Relaxed point defects in Sc3Zr2Pt3 (P63/mcm)

Each is one defect in a periodic cell, named by the atoms that it adds and removes. Nearby atoms may have rearranged, and its site needn't be the most stable one. Unless it was free, the lattice is the bulk crystal's, which may come from another functional.

One interstitial H atom (HPt12Sc12Zr8), relaxed in r2SCAN with the lattice free:
33
Lattice="-4.0751 -7.0583 0 8.1502 0 0 0 0 10.9427" pbc="T T T"
Sc -2.103 -7.032 1.348
Pt 0.841 -7.032 1.342
Sc 3.114 -5.338 1.348
Pt -2.434 -4.217 1.342
Pt 1.642 -2.788 1.342
Sc -0.961 -1.667 1.348
Zr 0.016 -4.679 2.717
Zr 4.092 -2.326 2.717
Pt -0.809 -7.032 4.091
Sc 2.136 -7.032 4.085
Sc -3.081 -5.338 4.085
Pt 2.467 -4.217 4.091
Pt -1.609 -2.788 4.091
Sc 0.994 -1.667 4.085
Zr 0.016 -4.679 5.455
Zr 4.092 -2.326 5.455
Sc -2.079 -7.032 6.806
Pt 0.848 -7.032 6.828
Sc 3.102 -5.318 6.806
Pt -2.437 -4.223 6.828
Pt 1.638 -2.783 6.828
Sc -0.973 -1.688 6.806
H -4.059 -7.032 8.188
Zr 0.016 -4.679 8.188
Zr 4.092 -2.326 8.188
Pt -0.815 -7.032 9.548
Pt 2.47 -4.223 9.548
Pt -1.606 -2.783 9.548
Sc 2.112 -7.032 9.57
Sc -3.069 -5.318 9.57
Sc 1.006 -1.688 9.57
Zr 0.016 -4.679 10.92
Zr 4.092 -2.326 10.92
